Relaxed structures: MgPb on amorphous Al2O3

The learned potential PET-MAD made the oxide and the electrode by melting and quenching. DFT then relaxed the atoms toward forces of 0.1 eV/Å.

A periodic stack of oxide and electrode (Al58Mg23O87Pb22), relaxed in r2SCAN:
190
Lattice="10.5 0 0 0 10.5 0 0 0 28.2301" pbc="T T T"
O 8.92 2.501 0.082
O 0.795 6.82 0.223
Al 1.565 3.152 0.265
O 8.803 8.44 0.3
O 9.027 5.918 0.393
O 6.394 6.811 0.386
Al 8.436 10.253 0.407
O 3.363 2.697 0.497
O 4.318 10.341 0.493
Al 4.678 1.48 0.673
O 0.199 4.119 0.972
Al 5.089 5.839 1.041
O 1.762 9.549 0.987
O 1 1.627 1.296
O 3.472 6.443 1.325
Al 7.422 7.897 1.26
O 6.949 9.527 1.462
Al 10.46 5.772 1.581
Al 9.179 2.449 1.845
O 8.583 0.752 1.919
O 5.843 1.584 1.996
O 7.85 3.593 2.386
O 5.8 5.163 2.464
Al 6.933 0.242 2.72
Al 2.056 9.649 2.692
O 1.146 6.379 2.794
Al 2.83 6.655 2.933
O 7.415 7.174 2.882
Al 7.701 5.304 3.013
Al 1.044 1.457 3.085
Al 6.457 2.771 3.147
O 9.442 5.653 3.186
O 2.748 0.676 3.313
O 10.236 2.651 3.283
O 0.464 10.214 3.394
O 2.821 8.307 3.614
O 3.396 5.381 3.98
O 6.121 9.591 4.039
O 7.231 1.454 4.101
O 5.128 3.299 4.167
Al 5.205 5.099 4.158
Al 0.169 6.317 4.29
Al 6.645 7.9 4.279
O 7.094 4.88 4.643
O 5.369 6.792 4.839
O 1.453 2.129 4.942
Al 0.086 3.241 4.922
Al 0.162 9.661 5.038
Al 2.683 0.916 5.093
O 0.505 7.88 5.096
O 0.862 4.883 5.205
Al 2.514 8.367 5.458
Al 2.648 5.096 5.605
Al 5.4 10.216 5.588
O 4.322 1.153 5.713
Al 7.875 1.504 5.748
O 7.614 7.989 5.746
O 1.817 9.986 5.73
O 9.071 2.936 5.781
O 9.282 10.454 5.809
Al 4.964 2.837 5.874
Al 7.783 4.176 6.138
O 4.275 8.92 6.057
O 2.93 6.782 6.221
O 3.854 4.091 6.324
O 6.651 2.81 6.434
Al 4.677 7.224 6.434
O 6.859 0.126 6.525
Al 8.142 9.422 6.678
O 8.264 5.446 7.149
Al 7.582 6.984 7.31
O 5.828 6.916 7.694
O 8.409 8.397 8.063
Mg 5.406 6.407 9.574
Mg 9.3 8.498 9.808
Pb 2.764 5.111 10.004
Pb 10.025 2.704 10.185
Pb 1.737 8.242 10.484
Pb 3.82 2.175 11.066
Pb 7.028 3.283 11.066
Mg 10.184 5.573 11.144
Pb 7.561 6.956 11.608
Pb 8.423 0.053 11.73
Mg 1.134 0.557 11.749
Pb 4.69 8.402 11.744
Mg 1.624 3.582 12.182
Mg 4.872 5.131 12.178
Mg 5.761 0.6 12.498
Mg 10.198 8.221 12.707
Mg 9.267 2.674 12.988
Pb 2.342 6.554 13.092
Mg 7.543 5.019 13.93
Pb 4.886 2.944 14.207
Mg 7.092 8.588 14.317
Pb 2.644 9.595 14.487
Pb 1.572 2.092 14.585
Mg 0.17 4.912 14.675
Mg 9.806 0.079 14.811
Mg 4.88 6.139 15.184
Pb 9.805 7.634 15.527
Mg 6.536 0.911 15.71
Pb 8.639 3.05 15.912
Mg 2.794 4.073 16.217
Mg 2.106 6.991 16.278
Mg 3.593 1.102 16.669
Pb 4.984 8.928 16.781
Pb 7.442 6.114 16.967
Mg 5.763 3.613 17.072
Mg 0.381 1.663 17.325
Pb 8.448 9.854 17.352
Pb 1.432 9.467 17.523
Pb 0.387 4.862 17.874
Pb 4.091 5.903 18.139
Mg 5.998 1.251 18.741
Mg 9.919 7.569 18.737
Pb 2.916 2.819 19.006
Mg 8.197 3.863 19.108
Pb 0.079 2.167 20.09
O 6.004 1.442 20.696
O 9.965 7.468 20.737
O 2.396 6.064 20.818
O 8.088 4.446 21.053
O 5.24 4.38 21.293
Al 0.955 6.758 21.473
O 6.994 7.008 21.479
Al 3.73 5.384 21.671
O 7.669 9.39 21.729
Al 6.763 0.326 21.847
Al 6.758 5.287 21.778
Al 8.591 7.901 21.771
Al 5.721 2.721 21.913
Al 9.625 4.032 21.891
O 0.278 5.339 22.403
Al 5.863 8.162 22.359
O 4.364 7.006 22.462
O 5.267 9.897 22.497
O 1.487 7.846 22.809
O 7.139 1.74 22.888
O 4.54 2.176 23.119
O 2.99 4.51 23.081
O 9.276 3.511 23.49
O 6.472 4.91 23.454
O 9.186 7.639 23.456
Al 4.41 0.419 23.65
Al 2.995 7.265 23.731
Al 1.328 4.889 23.763
O 6.52 7.812 23.949
Al 3.077 2.866 24.018
O 2.775 0.92 24.174
Al 8.249 2.358 24.164
Al 0.292 7.711 24.314
Al 5.939 6.191 24.438
O 1.402 3.293 24.507
O 1.565 6.396 24.694
O 3.315 8.837 24.676
Al 8.095 7.733 24.926
O 0.476 9.489 24.875
O 4.3 6.492 25.016
O 9.564 1.476 25.143
Al 2.109 10.103 25.113
O 5.398 0.514 25.152
O 8.064 9.506 25.39
O 7.142 2.561 25.537
Al 5.448 2.198 25.638
O 4.007 3.185 25.571
Al 0.191 2.824 25.704
Al 9.615 10.309 25.748
O 7.128 6.378 25.793
O 9.682 7.457 25.906
Al 4.272 7.957 25.952
Al 6.547 10.045 26.17
O 9.985 4.25 26.327
O 5.608 8.716 26.622
O 2.22 10.314 26.847
O 1.095 2.138 27.09
Al 3.918 3.712 27.309
Al 6.673 5.661 27.281
O 3.162 7.764 27.312
O 7.335 0.546 27.417
Al 7.377 2.402 27.377
O 5.475 2.329 27.464
O 9.948 10.414 27.505
O 7.453 4.191 27.582
O 2.384 4.637 27.6
Al 9.783 7.264 27.637
O 4.981 5.082 27.67
Al 9.247 4.244 27.865
Al 1.009 0.548 28.044
Al 2.407 6.333 28.024
Al 3.096 9.388 28.072

A periodic stack of oxide and electrode (Al58Mg23O87Pb22), relaxed in r2SCAN:
190
Lattice="10.5 0 0 0 10.5 0 0 0 27.5169" pbc="T T T"
O 2.126 1.285 0.277
O 6.907 2.065 0.295
O 6.614 7.128 0.55
Al 8.052 0.8 0.827
Al 1.947 7.505 0.797
O 1.966 9.326 0.761
O 3.887 7.546 1.031
Al 0.093 9.489 0.982
O 0.094 2.723 1.221
O 4.899 3.233 1.163
Al 6.736 3.748 1.168
Al 1.213 4.206 1.309
O 2.025 5.906 1.597
Al 2.197 0.339 1.734
O 0.262 7.803 1.678
O 10.155 4.928 2.016
O 6.428 5.158 2.341
Al 6.977 6.819 2.297
O 8.44 0.232 2.399
O 0.608 0.032 2.485
O 7.768 3.191 2.485
Al 9.503 3.338 2.454
Al 3.935 2.915 2.62
O 2.394 3.771 2.731
Al 10.223 6.522 2.736
O 3.466 1.138 2.809
Al 4.228 7.718 2.755
O 5.936 8.015 3.123
O 8.528 6.926 3.161
Al 2.383 5.473 3.255
Al 9.737 0.548 3.502
O 3.418 8.994 3.675
O 3.858 6.262 3.784
O 9.862 2.313 3.867
Al 6.835 4.138 3.912
O 4.914 3.437 4.03
O 0.943 6.118 4.022
Al 3.961 0.134 4.176
O 8.716 4.71 4.59
O 5.712 0.018 4.67
Al 6.147 8.775 4.769
O 6.517 5.736 4.897
Al 8.215 6.426 4.942
O 7.263 2.721 5.088
O 9.53 10.293 5.12
Al 9.015 3.122 5.229
Al 4.876 6.181 5.326
O 7.628 8.2 5.416
Al 3.125 8.589 5.581
Al 4.166 3.389 5.692
O 4.821 7.936 5.668
O 3.1 10.377 5.715
Al 6.38 1.355 5.768
O 2.594 2.638 5.8
Al 0.815 6.237 5.836
O 9.714 7.041 5.818
Al 9.216 8.722 6.023
O 2.019 7.454 6.129
O 4.873 1.945 6.449
O 9.88 2.295 6.531
O 0.788 4.64 6.483
O 4.349 4.962 6.453
Al 9.246 0.647 6.77
Al 1.095 2.966 6.754
O 7.497 0.81 6.981
Al 3.194 1.175 6.995
O 9.563 9.58 7.523
O 1.622 1.609 7.799
Mg 4.611 5.245 8.556
Mg 6.8 1.104 8.863
Pb 6.729 7.405 9.31
Pb 4.31 10.171 9.258
Mg 9.288 9.007 9.429
Mg 1.474 0.666 9.509
Pb 7.097 3.883 10.142
Pb 9.872 6.001 10.212
Mg 4.059 2.694 10.334
Pb 2.355 5.407 10.885
Pb 1.371 8.601 10.938
Pb 8.735 1.234 11.059
Mg 4.173 7.688 11.068
Mg 6.464 9.745 11.381
Pb 1.234 2.504 11.618
Mg 3.361 0.194 12.092
Pb 7.094 6.326 12.208
Mg 9.316 4.008 12.429
Pb 5.821 2.116 12.613
Mg 10.168 7.228 12.991
Mg 0.381 10.482 13.151
Mg 3.18 3.271 13.593
Pb 4.936 8.726 13.886
Mg 8.327 1.579 14.184
Pb 8.221 9.131 14.244
Pb 4.662 5.653 14.393
Mg 1.469 5.607 15.111
Pb 3.39 0.59 15.297
Pb 1.271 8.535 15.501
Mg 5.539 2.862 15.625
Pb 9.461 3.927 15.697
Mg 6.377 10.392 16.149
Mg 0.465 1.229 16.217
Mg 9.048 6.769 16.201
Pb 2.6 3.61 16.933
Pb 6.59 5.159 17.052
Mg 3.615 6.65 17.117
Pb 9.245 9.496 17.376
Pb 7.819 2.009 17.643
Pb 4.375 9.374 17.858
Pb 0.746 6.128 18.192
Mg 6.958 7.949 18.464
Mg 10.32 3.428 18.626
Mg 1.643 8.754 18.558
Mg 5.112 3.196 18.939
Al 3.232 0.116 20.186
O 4.598 1.53 20.279
O 7.553 8.04 20.4
O 1.878 9.439 20.398
O 7.372 0.425 20.528
O 10.079 2.926 20.553
Al 8.74 1.71 20.782
O 4.646 3.997 20.754
O 9.795 0.268 20.884
O 2.225 1.539 20.958
Al 8.434 9.491 21.048
Al 5.757 0.531 21.18
Al 3.61 2.664 21.34
O 4.522 9.72 21.264
Al 0.994 2.695 21.545
Al 7.191 6.79 21.543
Al 0.547 9.694 21.453
O 5.349 6.818 21.565
O 7.122 4.968 21.834
O 9.876 8.413 21.789
O 2.224 3.946 21.879
Al 5.314 5.073 21.888
Al 4.482 8.241 22.188
O 8.269 2.236 22.528
O 5.982 1.143 22.795
O 8.021 9.737 22.796
Al 8.028 3.941 23.018
O 7.801 7.113 23.146
O 3.858 2.534 23.152
O 0.97 10.096 23.175
O 0.547 2.386 23.269
O 3.056 8.178 23.278
Al 3.07 4.085 23.42
Al 9.086 8.355 23.423
Al 7.61 0.765 23.618
O 4.615 5.008 23.56
O 5.44 8.556 23.661
O 9.444 4.55 23.9
Al 1.574 8.688 24.069
Al 0.31 0.896 24.176
Al 4.993 1.606 24.224
Al 6.764 7.747 24.448
O 0.095 7.788 24.366
Al 0.353 3.696 24.451
O 7.125 4.026 24.584
O 9.18 0.505 24.73
O 1.921 4.562 24.669
Al 4.026 9.045 24.695
O 3.895 0.33 24.77
O 6.482 0.752 25.103
O 8.145 8.579 25.137
Al 5.49 4.717 25.178
O 1.269 1.208 25.591
O 4.919 3.002 25.642
O 6.378 6.393 25.553
O 2.405 9.137 25.567
Al 8.605 4.271 25.675
O 10.004 3.171 25.952
Al 10.412 7.257 26.058
O 5.103 8.635 26.148
O 9.163 6.016 26.208
Al 8.871 9.907 26.175
Al 2.745 0.362 26.285
Al 2.431 5.204 26.316
O 4.168 5.668 26.348
Al 5.915 10.221 26.439
O 1.498 6.714 26.684
Al 7.574 6.276 26.891
O 10.027 8.736 26.919
Al 0.538 2.042 27.127
O 4.552 0.593 27.194
Al 5.188 2.226 27.237
O 1.803 3.891 27.228
O 7.423 4.537 27.196
Al 4.961 7.14 27.151
O 7.426 9.999 27.291
O 9.717 0.592 27.503

A periodic stack of oxide and electrode (Al58Mg23O87Pb22), relaxed in r2SCAN:
190
Lattice="10.5 0 0 0 10.5 0 0 0 28.3608" pbc="T T T"
O 8.342 8.201 0.182
O 6.264 10.426 0.367
O 0.758 0.897 0.499
O 5.736 7.311 0.617
O 8.394 1.973 0.657
Al 6.523 5.761 0.788
Al 9.455 7.004 0.917
Al 6.714 8.736 0.852
Al 2.415 1.099 1.22
Al 3.493 5.958 1.343
O 5.005 4.867 1.428
Al 9.939 1.662 1.464
Al 1.937 8.588 1.562
Al 7.216 0.85 1.731
O 8.012 6.214 1.836
O 0.47 7.545 1.827
O 3.098 2.525 1.985
O 6.035 2.057 2.208
Al 4.779 3.219 2.329
O 2.236 5.102 2.349
O 3.208 7.542 2.349
O 2.166 10.195 2.368
O 0.296 2.792 2.533
O 7.003 9.428 2.478
O 8.941 0.66 2.58
Al 1.083 6.26 3.048
Al 2.23 3.361 3.325
O 10.078 5.436 3.288
Al 8.399 5.855 3.503
Al 10.008 3.639 3.936
O 4.074 3.85 3.856
Al 1.964 0.027 4.124
Al 6.97 8.825 4.116
Al 3.514 7.736 4.185
Al 9.246 0.515 4.276
O 8.201 4.268 4.309
O 2.467 1.676 4.437
O 1.618 7.173 4.465
O 8.026 7.301 4.474
O 5.407 8.048 4.461
O 1.157 4.017 4.66
O 0.28 10.123 4.719
O 9.686 2.1 4.928
O 3.12 9.39 4.855
O 7.702 10.351 5.029
Al 4.345 4.656 5.38
O 3.848 6.377 5.402
O 5.267 1.672 5.624
Al 3.581 1.872 5.848
O 5.97 5.125 5.923
Al 7.523 4.223 5.991
Al 5.381 7.137 6.052
Al 6.724 1.025 6.245
Al 1.085 7.168 6.173
Al 8.406 7.067 6.263
O 3.251 3.605 6.375
Al 1.535 4.112 6.375
O 9.913 7.939 6.371
Al 0.139 9.568 6.469
O 7.804 2.51 6.612
Al 9.594 2.081 6.723
Al 3.222 9.495 6.687
O 8.643 5.389 6.759
O 6.903 7.744 6.832
O 1.655 8.707 6.909
O 2.884 0.701 7.015
O 1.091 5.671 7.009
O 4.581 8.472 7.127
O 10.219 0.529 7.283
O 0.387 3.135 7.316
O 6.489 0.08 7.693
Al 6.117 8.882 8.064
Mg 10.051 4.924 8.255
Mg 1.439 1.293 8.397
Mg 6.465 0.678 9.69
Pb 6.576 5.888 9.771
Pb 8.04 3.067 10.136
Pb 8.053 8.647 10.129
Pb 3.528 5.999 10.529
Mg 9.901 0.695 10.832
Mg 5.101 3.392 10.777
Pb 2.285 9.785 10.926
Pb 0.653 5.419 11.125
Mg 5.121 8.616 11.095
Pb 2.061 2.49 11.215
Mg 0.01 8.245 11.477
Mg 8.365 5.858 12.063
Mg 4.486 0.872 12.223
Pb 9.722 2.999 12.837
Pb 7.77 10.162 12.874
Mg 2.396 7.303 13.047
Pb 5.575 6.049 13.101
Pb 6.485 2.798 13.435
Mg 3.406 4.022 13.392
Mg 0.534 0.018 13.558
Pb 9.771 7.441 14.233
Pb 4.529 9.195 14.245
Pb 2.853 1.449 15.043
Mg 8.183 4.832 15.061
Pb 1.535 5.392 15.416
Mg 6.985 7.913 15.452
Mg 0.052 2.613 15.781
Mg 7.687 0.588 15.922
Mg 2.322 8.395 16.001
Mg 5.292 2.728 16.274
Pb 10.475 10.074 16.653
Pb 5.718 5.566 16.883
Pb 5.152 10.217 17.278
Mg 10.308 6.979 17.513
Pb 8.755 4.463 17.933
Pb 2.13 1.48 18.099
Pb 3.042 6.38 18.208
Pb 7.845 8.564 18.188
Mg 1.144 4.246 18.282
Mg 9.547 1.663 18.515
Mg 2.568 9.264 19.027
Mg 6.351 4.788 19.709
O 8.944 1.01 20.235
Al 8.309 9.815 20.709
O 6.466 3.096 21.017
O 2.305 9.309 21.139
Al 7.855 1.985 21.18
O 9.975 9.23 21.319
O 6.744 5.738 21.472
O 3.094 6.293 21.639
O 7.083 0.393 21.699
O 4.436 1.084 21.686
O 5.029 8.537 21.708
O 1.097 1.502 21.832
Al 0.879 10.134 21.818
O 9.605 6.032 21.905
Al 3.258 7.994 21.884
Al 5.117 2.731 22.039
O 3.417 3.377 22.006
O 8.949 3.196 22.066
Al 8.23 4.942 22.079
Al 6.353 7.353 22.115
O 7.825 8.297 22.065
Al 2.832 1.677 22.188
Al 9.512 7.761 22.225
Al 5.513 10.229 22.189
Al 2.696 4.925 22.595
Al 0.12 2.845 22.684
O 0.96 4.448 22.967
O 0.841 9.919 23.564
O 0.019 7.437 23.741
O 2.959 7.969 23.663
O 5.357 2.683 23.802
Al 10.196 5.658 23.779
O 2.885 1.21 23.903
O 8.309 5.293 23.856
O 5.903 7.105 23.868
O 5.297 10.254 23.93
O 3.652 5.208 24.156
O 0.218 2.224 24.341
Al 4.174 6.916 24.493
Al 1.378 8.385 24.543
Al 1.371 0.684 24.712
Al 4.507 1.274 24.727
Al 4.782 3.995 24.938
Al 7.095 6.128 24.889
O 10.474 5.047 25.51
Al 5.513 9.339 25.485
O 5.928 5.076 25.576
O 3.871 2.753 25.788
O 1.884 9.675 25.768
Al 0.193 3.174 25.908
O 1.711 7.097 25.925
O 4.34 7.977 25.963
O 7.079 9.072 26.044
O 8.291 6.718 26.098
O 4.803 0.284 26.215
O 1.232 1.478 26.397
O 9.124 3.385 26.735
Al 8.511 8.475 26.742
O 9.954 9.433 26.794
Al 8.999 5.239 26.863
Al 2.651 2.466 26.98
O 1.597 3.899 27
Al 1.277 5.704 26.999
Al 2.85 7.951 27.002
Al 0.917 10.228 27.273
O 6.18 2.417 27.388
Al 5.263 1.027 27.732
Al 7.706 3.033 27.786
O 7.567 4.825 28.042
O 10.214 5.998 27.983
O 2.74 6.399 28.108
O 3.464 1.366 28.155
O 2.12 9.075 28.234

A periodic stack of oxide and electrode (Al58Mg23O87Pb22), relaxed in r2SCAN:
190
Lattice="10.5 0 0 0 10.5 0 0 0 27.7273" pbc="T T T"
O 7.541 3.142 0.174
O 8.509 5.749 0.15
O 7.747 0.396 0.276
Al 4.476 5.112 0.49
O 4.888 3.321 0.694
O 5.484 6.492 0.781
Al 7.267 6.965 0.769
O 2.759 5.239 0.982
O 4.162 0.674 1.137
O 3.372 8.452 1.135
O 0.274 6.295 1.335
Al 1.71 7.544 1.264
Al 2.534 10.117 1.285
Al 0.333 2.03 1.41
Al 6.465 3.186 1.615
O 6.664 8.46 1.736
O 1.161 3.455 1.877
O 1.067 9.118 1.947
Al 8.059 0.612 1.964
O 1.734 1.076 2.015
Al 4.935 7.988 1.988
O 6.558 1.512 2.428
O 9.389 1.769 2.43
Al 1.69 5.068 2.509
O 7.975 6.565 2.452
O 8.794 9.713 2.634
Al 4.958 0.742 2.722
O 6.266 4.418 2.773
Al 9.685 6.257 2.785
O 2.166 6.803 2.884
Al 2.31 2.454 3.142
Al 7.892 8.266 3.125
O 4.877 9.545 3.149
Al 0.038 9.219 3.447
O 4.791 6.938 3.509
O 2.847 4.134 3.564
O 3.896 1.71 3.75
O 0.156 5.111 3.69
O 9.639 7.732 3.763
Al 6.023 5.624 4.005
Al 9.879 1.656 4.13
O 1.045 2.149 4.377
Al 3.007 7.263 4.363
O 7.079 8.349 4.746
O 10.068 10.491 4.664
O 1.447 8.592 4.816
Al 5.457 9.122 4.789
O 8.563 2.175 5.204
Al 3.388 4.514 5.206
O 5.641 0.338 5.344
O 7.347 5.71 5.312
O 5.022 5.011 5.372
Al 0.551 5.234 5.407
O 2.281 5.911 5.444
O 3.924 8.477 5.468
Al 4.275 1.7 5.578
Al 6.995 1.416 5.907
O 2.784 0.656 6.106
Al 1.523 2.13 6.135
O 5.833 2.695 6.052
O 3.088 3.04 6.081
O 10.04 6.443 6.138
Al 8.187 7.212 6.05
Al 2.553 9.44 6.054
Al 0.394 7.967 6.244
O 0.405 3.738 6.303
Al 9.457 10.493 6.389
Al 6.461 4.424 6.47
O 9.369 8.765 6.498
Al 9.407 2.886 6.747
O 0.002 1.379 6.908
O 7.903 0.5 7.073
O 8.033 3.793 7.327
O 1.589 8.698 7.324
Pb 7.266 7.505 8.731
Mg 7.255 10.466 8.947
Pb 5.141 5.112 9.089
Mg 8.19 4.433 9.231
Mg 1.551 8.614 9.264
Pb 4.843 1.669 9.545
Pb 0.792 3.565 9.985
Pb 10.011 6.794 10.241
Pb 8.806 1.714 10.714
Pb 2.109 0.436 10.788
Pb 3.309 6.953 10.842
Mg 6.406 6.857 11.373
Pb 5.06 9.68 11.484
Pb 6.37 3.506 11.601
Mg 3.358 3.186 11.735
Mg 0.526 2.041 12.631
Pb 1.265 5.308 12.644
Pb 0.274 8.752 12.692
Mg 8.431 0.113 13.237
Pb 8.571 6.232 13.301
Pb 4.702 5.923 13.585
Mg 3.017 10.475 13.711
Mg 8.433 3.227 13.753
Mg 5.307 2.68 14.284
Mg 2.288 7.477 14.645
Pb 5.885 10.052 14.579
Pb 2.401 2.709 14.88
Mg 0.166 4.939 15.44
Mg 10.346 1.411 15.467
Mg 6.657 7.385 15.549
Mg 9.851 8.249 15.68
Mg 7.44 1.412 16.156
Pb 6.814 4.445 16.314
Mg 3.673 5.147 16.294
Pb 1.738 9.974 16.414
Mg 4.29 1.026 16.804
Pb 1.453 6.724 17.404
Pb 7.737 9.174 17.658
Mg 1.898 3.145 17.794
Pb 9.355 3.232 17.816
Mg 9.033 6.25 17.948
Mg 10.022 0.361 18.473
Pb 4.774 3.502 18.58
Mg 6.927 1.542 19.1
O 8.815 6.157 20.05
Mg 7.236 7.674 20.063
Al 8.586 4.377 20.388
O 10.212 0.514 20.548
O 7.477 1.778 21.088
O 2.59 0.262 21.173
Al 9.734 7.094 21.346
O 0.731 8.259 21.322
Al 0.966 10.024 21.273
O 9.824 3.341 21.381
Al 9.206 1.632 21.456
O 8.45 8.386 21.509
O 4.657 2.904 21.748
O 7.277 4.421 21.674
O 0.669 5.872 21.714
Al 3.213 1.778 21.763
O 6.057 7.299 21.903
Al 6.416 2.89 21.982
O 2.24 3.263 22.126
Al 0.705 4.161 22.165
Al 1.816 7.144 22.365
O 3.163 5.872 22.543
O 3.281 8.294 22.576
Al 3.798 4.23 22.677
Al 7.22 8.503 22.749
Al 7.075 5.888 22.792
O 8.894 6.163 22.776
Al 4.523 6.99 23
O 1.093 10.281 23.061
O 9.148 1.109 23.229
Al 2.873 9.899 23.206
O 5.458 5.2 23.28
O 6.683 10.012 23.268
O 3.72 0.966 23.357
O 6.363 2.21 23.71
Al 7.494 0.842 23.936
O 0.307 4.437 23.882
Al 10.078 6.084 24.072
O 0.878 7.354 24.084
O 7.171 7.369 24.118
Al 0.053 0.571 24.193
Al 4.693 1.992 24.413
O 4.006 3.606 24.381
O 4.648 6.936 24.842
O 2.825 9.314 24.952
O 0.706 1.978 25.086
Al 4.84 5.116 25.112
Al 10.472 3.6 25.378
Al 1.253 8.488 25.503
O 9.367 5.842 25.635
Al 6.249 7.387 25.632
O 0.3 10.037 25.616
O 7.806 0.578 25.658
O 8.798 3.224 25.808
O 4.524 1.238 26.043
O 6.44 5.385 25.956
O 5.478 9.225 26.234
Al 3.897 9.984 26.177
Al 1.142 1.023 26.572
Al 7.967 4.671 26.574
O 3.806 4.882 26.566
O 0.673 4.555 26.747
Al 7.116 9.758 26.79
O 7.45 7.992 26.92
Al 8.407 1.812 26.961
O 1.025 7.509 27.017
O 2.378 2.47 27.223
O 2.403 10.377 27.213
Al 2.278 4.245 27.289
Al 10.245 6.127 27.251
O 10.219 1.566 27.559
Al 4.021 1.952 27.639

A periodic stack of oxide and electrode (Al58Mg23O87Pb22), relaxed in r2SCAN:
190
Lattice="10.5 0 0 0 10.5 0 0 0 26.9973" pbc="T T T"
O 7.593 8.697 0.075
Al 10.008 3.525 0.401
O 1.839 6.238 0.617
O 6.997 6.111 0.688
Al 0.184 6.562 0.741
O 9.103 2.081 1.06
O 1.3 3.41 1.07
O 4.436 1.875 1.221
O 4.073 4.786 1.169
O 6.566 3.598 1.281
O 2.379 9.684 1.337
Al 7.324 1.988 1.374
O 9.868 5.099 1.392
Al 4.912 0.036 1.518
O 6.676 0.351 1.562
Al 9.927 0.574 1.551
Al 7.244 9.168 1.803
Al 4.925 3.412 1.943
O 0.134 7.934 1.946
Al 2.777 5.707 1.955
O 5.483 8.731 1.953
O 0.85 1.221 2.258
Al 1.758 8.472 2.423
Al 6.971 6.133 2.487
O 8.85 9.997 2.624
O 3.03 7.32 2.739
O 7.828 7.688 2.727
Al 1.371 3.036 2.812
Al 2.346 0.471 2.883
O 4.093 0.112 3.109
Al 9.57 4.877 3.131
O 7.634 2.134 3.234
Al 4.675 7.788 3.231
O 7.849 4.847 3.316
O 5.448 6.206 3.348
Al 9.452 8.017 3.318
O 2.122 4.792 3.355
O 2.514 2.067 3.741
O 10.37 3.427 3.707
O 5.318 3.529 3.652
O 1.519 9.619 3.804
O 10.002 6.355 3.885
Al 8.068 0.616 4.019
Al 7.143 3.52 4.353
O 6.611 0.069 4.699
Al 4.903 10.412 4.685
O 9.69 0.754 4.81
Al 4.815 4.841 4.787
O 4.669 8.651 4.771
O 9.889 8.485 5.008
Al 10.016 2.479 5.205
Al 2.283 5.262 5.174
Al 0.363 9.939 5.184
O 3.758 6.25 5.324
Al 2.737 2.26 5.485
O 8.4 3.02 5.624
O 3.372 3.887 5.577
O 6.328 4.622 5.643
Al 10.005 6.745 5.63
O 3.716 0.737 5.809
O 1.045 2.434 6.09
O 1.028 5.997 6.157
Al 4.449 7.628 6.209
O 8.623 6.213 6.411
O 1.187 10.286 6.66
Al 7.037 5.746 6.839
O 5.958 7.158 6.917
Al 2.885 10.253 7.149
O 3.474 8.601 7.279
Mg 8.05 2.897 7.617
Mg 0.67 1.448 7.92
Mg 1.025 5.969 8.263
Mg 6.606 7.894 8.649
Pb 8.13 0.176 8.691
Mg 3.457 8.4 9.318
Pb 3.674 1.172 9.422
Pb 6.906 4.961 9.589
Pb 10.056 3.957 9.683
Pb 9.487 8.169 9.805
Pb 3.442 5.649 10.07
Mg 5.724 9.734 10.614
Mg 10.089 1.213 10.955
Pb 7.069 1.746 11.272
Pb 2.166 3.105 11.316
Pb 1.802 9.761 11.464
Mg 7.176 7.146 11.735
Mg 5.169 4.094 11.775
Pb 0.71 6.249 11.912
Mg 8.698 4.205 12.337
Mg 3.928 7.578 12.35
Mg 4.25 1.021 12.545
Mg 9.468 9.091 12.713
Pb 6.546 9.691 13.521
Pb 9.011 1.47 13.834
Pb 6.058 5.722 14.223
Pb 1.967 1.061 14.49
Mg 3.921 3.396 14.539
Mg 0.608 3.787 14.492
Pb 2.624 6.018 14.629
Pb 9.281 6.083 14.744
Mg 1.348 8.586 14.65
Mg 7.564 3.411 15.482
Pb 9.084 9.155 15.819
Mg 4.637 10.372 15.823
Pb 6.261 7.781 16.564
Mg 10.11 1.368 16.664
Mg 4.297 5.374 16.941
Pb 5.147 2.526 17.052
Pb 1.166 6.693 17.356
Pb 1.94 10.223 17.376
Pb 9.874 4.146 17.547
Mg 2.336 2.886 17.963
Mg 6.996 4.943 18.132
Mg 3.688 8.123 18.269
O 2.474 3.77 19.776
Al 2.809 5.538 19.888
O 7.156 5.044 20.15
O 3.826 8.585 20.2
Al 8.846 4.326 20.319
O 6.849 10.095 20.48
O 9.483 8.281 20.606
O 8.282 2.559 20.665
O 0.007 3.599 20.893
O 1.675 6.825 20.874
O 6.318 7.662 20.853
Al 7.863 8.633 20.934
Al 5.314 9.202 20.873
O 4.175 5.584 21.123
Al 5.94 5.915 21.063
Al 7.231 1.232 21.191
O 0.793 1.32 21.183
Al 1.744 3.003 21.179
Al 10.469 7.144 21.434
Al 9.731 2.026 21.614
O 9.519 5.65 21.578
Al 2.852 8.017 21.577
O 5.867 1.79 22.011
O 8.689 0.608 22.173
O 2.895 1.88 22.23
O 1.857 9.283 22.329
Al 1.741 0.546 22.406
O 4.72 9.758 22.387
O 1.854 4.439 22.469
Al 0.048 4.527 22.583
O 7.771 8.578 22.748
Al 4.475 2.164 22.906
O 6.347 5.871 22.89
Al 3.356 5.284 22.992
O 3.415 7.159 23.033
O 10.028 2.897 23.149
O 4.586 3.899 23.277
O 0.161 7.457 23.32
Al 8.469 10.034 23.527
Al 6.712 7.46 23.582
Al 6.152 4.396 23.904
Al 1.018 8.956 23.929
O 0.908 0.301 23.993
Al 5.322 10.095 23.95
O 7.441 3.224 24.078
O 9.862 5.082 24.219
O 6.984 0.064 24.315
O 4.633 1.2 24.469
O 5.422 8.345 24.49
Al 9.535 6.742 24.598
Al 9.28 3.39 24.681
O 9.567 9.228 24.663
O 3.271 5.636 24.849
Al 3.743 7.411 24.843
Al 7.301 1.669 24.958
O 7.697 6.978 24.99
O 9.025 1.466 25.063
O 2.398 8.723 25.251
Al 0.179 0.983 25.507
O 5.858 4.707 25.644
O 0.367 2.897 25.84
O 3.598 3.205 26.106
O 1.882 0.974 26.311
Al 4.685 1.7 26.302
O 8.654 4.03 26.323
Al 4.164 5.064 26.276
O 9.988 7.276 26.291
O 6.472 1.916 26.449
O 4.727 6.94 26.385
Al 6.493 7.339 26.438
Al 9.203 8.9 26.351
Al 2.001 2.723 26.589
Al 2.697 9.928 26.602
O 4.399 10.392 26.747
Al 7.088 4.519 26.884
O 10.107 10.281 26.973
